Relaxed structures: Fm-3m LaSe(100) on Fd-3m Y2Ti2O7(100)

5 cells of LaSe(100) on 2 of Y2Ti2O7(100), with [031] along [001]; the film is strained by +4.8% and +4.8% in the plane and −1.6% along its normal. The learned potential PET-MAD placed the film on the substrate, for up to three pairs of terminations. DFT then relaxed up to 6 Å on each side of the interface, with the rest of the substrate held and the rest of the film rigid, and the same atoms of each slab alone.

The interface (20 La, 112 O, 20 Se, 32 Ti and 32 Y atoms), relaxed in r2SCAN+rVV10:
216
Lattice="7.1271 7.1271 0 -7.1271 7.1271 0 0 0 48" pbc="T T F"
O 1.437 1.555 7.354
O 1.432 5.567 7.358
O 1.437 8.682 7.354
O 1.432 12.694 7.358
Y 1.88 3.56 8.28
Ti -5.785 7.125 8.269
Ti 1.342 7.125 8.269
Y 1.88 10.687 8.28
O -0.185 7.128 9.401
O 6.942 7.128 9.401
O 0.252 3.563 9.609
O 0.252 10.69 9.609
O -4.879 5.834 9.687
O 2.248 5.834 9.687
O -4.878 8.421 9.684
O 2.249 8.422 9.684
O 3.549 3.562 10.1
O 3.548 10.689 10.1
Y 0.084 1.777 10.784
Y 0.085 5.354 10.782
Y 0.084 8.904 10.784
Y 0.085 12.482 10.782
Ti -3.755 5.287 10.958
Ti 3.372 5.287 10.958
Ti -3.757 8.96 10.961
Ti 3.37 8.96 10.961
O -3.525 7.127 11.733
O 3.602 7.127 11.733
O -2.004 2.097 11.919
O -2.003 5.031 11.918
O -2.004 9.224 11.919
O -2.003 12.158 11.918
O -7.09 7.126 12.149
O 0.037 7.126 12.149
O 2.043 2.11 12.154
O 2.044 5.018 12.154
O 2.043 9.237 12.154
O 2.044 12.145 12.154
O 0.023 3.562 12.677
O 0.023 10.69 12.677
Ti -1.702 3.565 13.265
Y -1.79 7.128 13.29
Y 5.338 7.128 13.29
Ti -1.702 10.692 13.265
Y -5.367 7.127 13.398
Y 1.76 7.127 13.398
Ti 1.798 3.564 13.506
Ti 1.798 10.691 13.506
O -3.564 3.564 14.17
O 3.564 3.564 14.17
O -1.461 2.103 14.624
O 1.461 2.103 14.624
O -1.461 5.024 14.624
O 1.461 5.024 14.624
O -3.564 7.127 14.624
O 3.564 7.127 14.624
O -1.461 9.23 14.624
O 1.461 9.23 14.624
O -1.461 12.152 14.624
O 1.461 12.152 14.624
O 0 0 15.077
O 0 7.127 15.077
Ti 0 1.782 15.884
Y -3.564 5.345 15.884
Ti 0 5.345 15.884
Y 3.564 5.345 15.884
Y -3.564 8.909 15.884
Ti 0 8.909 15.884
Y 3.564 8.909 15.884
Ti 0 12.472 15.884
O 0 3.564 16.69
O 0 10.691 16.69
O -1.461 1.461 17.143
O 1.461 1.461 17.143
O -3.564 3.564 17.143
O 3.564 3.564 17.143
O -5.666 5.666 17.143
O -1.461 5.666 17.143
O 1.461 5.666 17.143
O 5.666 5.666 17.143
O -1.461 8.588 17.143
O 1.461 8.588 17.143
O -3.564 7.127 17.597
O 3.564 7.127 17.597
Y -1.782 3.564 18.403
Y 1.782 3.564 18.403
Ti -5.345 7.127 18.403
Ti -1.782 7.127 18.403
Ti 1.782 7.127 18.403
Ti 5.345 7.127 18.403
Y -1.782 10.691 18.403
Y 1.782 10.691 18.403
O 0 0 19.209
O 0 7.127 19.209
O 0 3.564 19.663
O -5.024 5.666 19.663
O -2.103 5.666 19.663
O 2.103 5.666 19.663
O 5.024 5.666 19.663
O -5.024 8.588 19.663
O -2.103 8.588 19.663
O 2.103 8.588 19.663
O 5.024 8.588 19.663
O 0 10.691 19.663
O -3.564 3.564 20.117
O 3.564 3.564 20.117
Y 0 1.782 20.923
Ti -3.564 5.345 20.923
Y 0 5.345 20.923
Ti 3.564 5.345 20.923
Ti -3.564 8.909 20.923
Y 0 8.909 20.923
Ti 3.564 8.909 20.923
Y 0 12.472 20.923
O -3.564 7.127 21.729
O 3.564 7.127 21.729
O 0 0 22.183
O -2.103 2.103 22.183
O 2.103 2.103 22.183
O -5.024 5.024 22.183
O -2.103 5.024 22.183
O 2.103 5.024 22.183
O 5.024 5.024 22.183
O 0 7.127 22.183
O -2.103 9.23 22.183
O 2.103 9.23 22.183
O 0 3.564 22.637
O 0 10.691 22.637
Y 5.192 7.139 23.238
Ti -1.921 3.571 23.338
Y -5.231 7.106 23.308
Ti -1.748 10.701 23.328
Ti 1.759 3.573 23.41
Y -1.776 7.13 23.421
Ti 1.946 10.683 23.4
Y 1.773 7.143 23.525
O 3.589 3.601 24.21
O 3.607 10.63 24.429
O -1.337 12.372 24.543
O -3.542 7.145 24.617
O 3.6 7.118 24.663
O 1.554 12.284 24.747
O -1.421 1.824 24.769
O 1.464 2.051 24.808
O -1.564 5.057 24.791
O -1.511 9.257 24.778
O 1.541 5.063 24.891
O 1.644 9.11 24.939
O -0.019 7.126 25.05
Ti -0.082 5.312 25.822
Y -3.605 9.011 25.828
Ti -0.018 8.955 25.807
Ti -0.054 12.503 25.828
Y -3.622 5.314 25.901
Y 3.714 5.265 25.894
Ti -0.062 1.772 25.969
Y 3.716 8.915 26.045
O -6.591 7.133 26.155
O 0.169 10.811 26.608
O 0.055 3.505 26.721
O 5.587 5.625 27.035
O -3.167 10.597 27.193
O -3.216 3.66 27.252
O -3.255 7.237 27.261
O 3.455 7.046 27.405
O -0.616 8.476 27.439
O -0.773 5.807 27.48
O -1.401 1.459 27.573
Ti 5.052 6.993 28.316
Y -1.316 10.725 28.285
Y -1.469 3.811 28.392
Ti -1.869 7.206 28.381
O -0.915 12.748 29.352
O -2.377 5.696 29.461
O -1.969 8.754 29.5
O 4.484 7.44 30.015
La 6.507 6.527 31.288
Se -1.564 2.713 31.367
La -3.202 5.302 31.488
Se 0.077 6.489 31.542
Se -4.806 7.946 31.521
La 2.85 7.919 31.454
Se 1.167 10.679 31.476
Se 3.985 4.734 31.637
La 1.258 3.659 31.728
La -1.719 9.082 31.657
La -1.71 2.197 34.501
Se -3.114 5.028 34.542
Se 2.567 7.926 34.507
Se -0.24 13.606 34.48
Se 1.165 3.63 34.584
La 4.056 5.118 34.602
La -0.289 6.516 34.566
La -4.507 7.863 34.568
Se -1.686 9.372 34.629
La 1.172 10.757 34.551
Se -1.689 2.209 37.55
La 1.163 3.638 37.583
La -3.113 5.063 37.583
Se 4.013 5.06 37.55
Se -0.263 6.486 37.55
Se -4.54 7.911 37.55
La 2.589 7.914 37.583
La -1.688 9.339 37.583
Se 1.162 10.762 37.55
La -0.262 13.615 37.583
La -1.687 2.209 40.402
La 4.014 5.06 40.402
La -0.262 6.486 40.402
La -4.538 7.911 40.402
La 1.163 10.762 40.402
Se 1.166 3.632 40.668
Se -3.11 5.058 40.668
Se 2.592 7.909 40.668
Se -1.684 9.334 40.668
Se -0.259 13.61 40.668

The strained slab of Fm-3m LaSe(100) alone (20 La and 20 Se atoms), relaxed in r2SCAN+rVV10:
40
Lattice="7.1271 7.1271 0 -7.1271 7.1271 0 0 0 22.4" pbc="T T F"
Se -1.663 2.2 6.559
Se 4.039 5.05 6.559
Se -0.237 6.476 6.559
Se -4.514 7.901 6.559
Se 1.188 10.752 6.559
La 1.187 3.626 6.833
La -3.089 5.051 6.833
La 2.613 7.902 6.833
La -1.663 9.327 6.833
La -0.238 13.604 6.833
La -1.665 2.201 9.67
Se 1.186 3.626 9.714
Se -3.091 5.052 9.714
La 4.037 5.052 9.67
La -0.24 6.477 9.67
La -4.516 7.903 9.67
Se 2.611 7.902 9.714
Se -1.665 9.328 9.714
La 1.186 10.753 9.67
Se -0.24 13.604 9.714
Se -1.666 2.199 12.673
La 1.186 3.627 12.705
Se 4.036 5.05 12.673
La -3.09 5.053 12.705
Se -0.24 6.475 12.673
Se -4.517 7.901 12.673
La 2.612 7.904 12.705
La -1.665 9.329 12.705
Se 1.185 10.752 12.673
La -0.239 13.605 12.705
La -1.664 2.199 15.524
La 4.037 5.05 15.524
La -0.239 6.476 15.524
La -4.515 7.901 15.524
La 1.187 10.752 15.524
Se 1.189 3.622 15.791
Se -3.087 5.048 15.791
Se 2.615 7.899 15.791
Se -1.661 9.324 15.791
Se -0.236 13.6 15.791

The interface (20 La, 112 O, 20 Se, 32 Ti and 32 Y atoms), relaxed in r2SCAN+rVV10:
216
Lattice="7.1271 7.1271 0 -7.1271 7.1271 0 0 0 46.08" pbc="T T F"
O -5.202 5.839 6.752
O 1.925 5.839 6.752
Y 2.168 3.989 8.005
Ti -5.338 7.102 8.006
Ti 1.789 7.102 8.006
Y 2.168 11.116 8.005
O -4.358 8.684 8.491
O 2.769 8.684 8.491
O 0.155 0.417 8.617
O 0.155 7.544 8.617
O 0.303 3.689 8.914
O 0.303 10.816 8.914
O -2.287 6.044 9.054
O 4.84 6.044 9.054
O -5.119 5.826 9.283
O 2.008 5.826 9.283
O -3.543 3.689 9.643
O 3.584 3.689 9.643
Y -0.311 5.609 9.888
Y -0.31 12.736 9.888
Y -0.031 2.03 10.284
Ti -3.401 5.542 10.326
Ti 3.726 5.542 10.326
Ti -3.67 9.043 10.275
Ti 3.458 9.043 10.275
Y -0.031 9.157 10.284
O -3.565 7.278 11.189
O 3.562 7.278 11.189
O -2.057 2.2 11.263
O 2.003 2.161 11.312
O -2.057 9.327 11.263
O 2.003 9.288 11.312
O -0.015 0.076 11.439
O -0.015 7.203 11.439
O -1.995 5.122 11.511
O -1.995 12.249 11.511
O -4.893 5.06 11.66
O 2.234 5.06 11.66
O -0.009 3.546 12.075
O -0.009 10.673 12.075
Y -5.359 7.095 12.721
Y 1.768 7.095 12.721
Ti -1.747 3.6 12.786
Ti 1.793 3.687 12.761
Y -1.74 7.15 12.779
Y 5.387 7.15 12.779
Ti -1.747 10.727 12.786
Ti 1.793 10.814 12.761
O -3.564 3.564 13.565
O 3.564 3.564 13.565
O -1.461 2.103 14.019
O 1.461 2.103 14.019
O -1.461 5.024 14.019
O 1.461 5.024 14.019
O -3.564 7.127 14.019
O 3.564 7.127 14.019
O -1.461 9.23 14.019
O 1.461 9.23 14.019
O -1.461 12.152 14.019
O 1.461 12.152 14.019
O 0 0 14.473
O 0 7.127 14.473
Ti 0 1.782 15.279
Y -3.564 5.345 15.279
Ti 0 5.345 15.279
Y 3.564 5.345 15.279
Y -3.564 8.909 15.279
Ti 0 8.909 15.279
Y 3.564 8.909 15.279
Ti 0 12.472 15.279
O 0 3.564 16.085
O 0 10.691 16.085
O -1.461 1.461 16.539
O 1.461 1.461 16.539
O -3.564 3.564 16.539
O 3.564 3.564 16.539
O -5.666 5.666 16.539
O -1.461 5.666 16.539
O 1.461 5.666 16.539
O 5.666 5.666 16.539
O -1.461 8.588 16.539
O 1.461 8.588 16.539
O -3.564 7.127 16.993
O 3.564 7.127 16.993
Y -1.782 3.564 17.799
Y 1.782 3.564 17.799
Ti -5.345 7.127 17.799
Ti -1.782 7.127 17.799
Ti 1.782 7.127 17.799
Ti 5.345 7.127 17.799
Y -1.782 10.691 17.799
Y 1.782 10.691 17.799
O 0 0 18.605
O 0 7.127 18.605
O 0 3.564 19.059
O -5.024 5.666 19.059
O -2.103 5.666 19.059
O 2.103 5.666 19.059
O 5.024 5.666 19.059
O -5.024 8.588 19.059
O -2.103 8.588 19.059
O 2.103 8.588 19.059
O 5.024 8.588 19.059
O 0 10.691 19.059
O -3.564 3.564 19.513
O 3.564 3.564 19.513
Y 0 1.782 20.319
Ti -3.564 5.345 20.319
Y 0 5.345 20.319
Ti 3.564 5.345 20.319
Ti -3.564 8.909 20.319
Y 0 8.909 20.319
Ti 3.564 8.909 20.319
Y 0 12.472 20.319
O -3.564 7.127 21.125
O 3.564 7.127 21.125
O 0 0 21.579
O -2.103 2.103 21.579
O 2.103 2.103 21.579
O -5.024 5.024 21.579
O -2.103 5.024 21.579
O 2.103 5.024 21.579
O 5.024 5.024 21.579
O 0 7.127 21.579
O -2.103 9.23 21.579
O 2.103 9.23 21.579
O 0 3.564 22.032
O 0 10.691 22.032
Ti -1.816 10.671 22.741
Ti 1.794 3.529 22.765
Y -1.821 7.113 22.821
Y 1.815 7.175 22.816
Y 5.341 7.206 22.809
Ti 1.783 10.676 22.837
Ti -1.776 3.478 22.853
Y -5.323 7.128 22.851
O -3.578 3.58 23.605
O -3.553 10.645 23.622
O 1.458 2.079 24.024
O 3.592 7.117 24.018
O -1.393 9.211 24.016
O -1.514 2.081 24.107
O -1.556 12.17 24.149
O -1.578 5.046 24.24
O 1.625 5.089 24.162
O -3.547 7.16 24.16
O 1.571 9.129 24.241
O 1.559 12.262 24.228
O 0.005 7.068 24.46
O 7.051 7.109 24.487
Ti 0.048 5.258 25.106
Y 3.575 5.279 25.241
Ti -0.096 8.855 25.237
Ti -0.096 12.428 25.192
Y -3.607 5.251 25.319
Y 3.689 8.953 25.273
Y -3.723 9.061 25.341
Ti 0.271 1.642 25.461
O 0.092 10.656 25.799
O 0.145 3.52 25.882
O -5.474 8.207 26.416
O -1.873 8.424 26.423
O -3.254 3.527 26.537
O -3.232 10.808 26.639
O 3.692 7.037 26.704
O -1.268 1.58 26.815
O -0.081 5.786 26.913
O -0.839 12.782 26.965
Y -1.371 3.852 27.467
O -2.697 5.947 27.546
Ti 5.309 7.13 27.497
Y -1.293 10.463 27.497
Ti -1.145 7.156 27.552
O 0.213 8.605 27.727
O 5.56 7.286 29.279
O -1.292 7.207 29.418
La -3.285 6.277 29.893
La 0.612 8.299 30.006
Se -0.739 4.32 30.249
La 2.207 3.634 30.325
Se -5.765 7.944 30.288
Se -2.013 10.055 30.286
Se 2.171 10.888 30.26
Se 2.92 6.459 30.392
La -0.534 12.699 30.447
La 4.743 8.972 30.554
Se -3.418 6.533 33.162
Se 0.695 8.002 33.218
La 0.777 0.789 33.289
Se 2.189 3.676 33.264
La -0.662 4.997 33.293
La 3.608 6.582 33.319
La -2.063 9.511 33.304
La 2.194 10.849 33.33
Se -2.087 2.277 33.407
Se -0.649 12.249 33.36
Se 0.777 0.85 36.292
La -2.071 2.277 36.324
La 2.205 3.702 36.324
Se -0.649 5.126 36.292
La -3.497 6.553 36.324
Se 3.628 6.551 36.292
La 0.78 7.978 36.324
Se -2.074 9.402 36.292
Se 2.202 10.828 36.292
La -0.646 12.254 36.324
La 0.777 0.851 39.143
La -0.649 5.128 39.143
La 3.628 6.553 39.143
La -2.074 9.404 39.143
La 2.202 10.829 39.143
Se -2.076 2.28 39.41
Se 2.2 3.705 39.41
Se -3.502 6.556 39.41
Se 0.775 7.981 39.41
Se -0.651 12.258 39.41
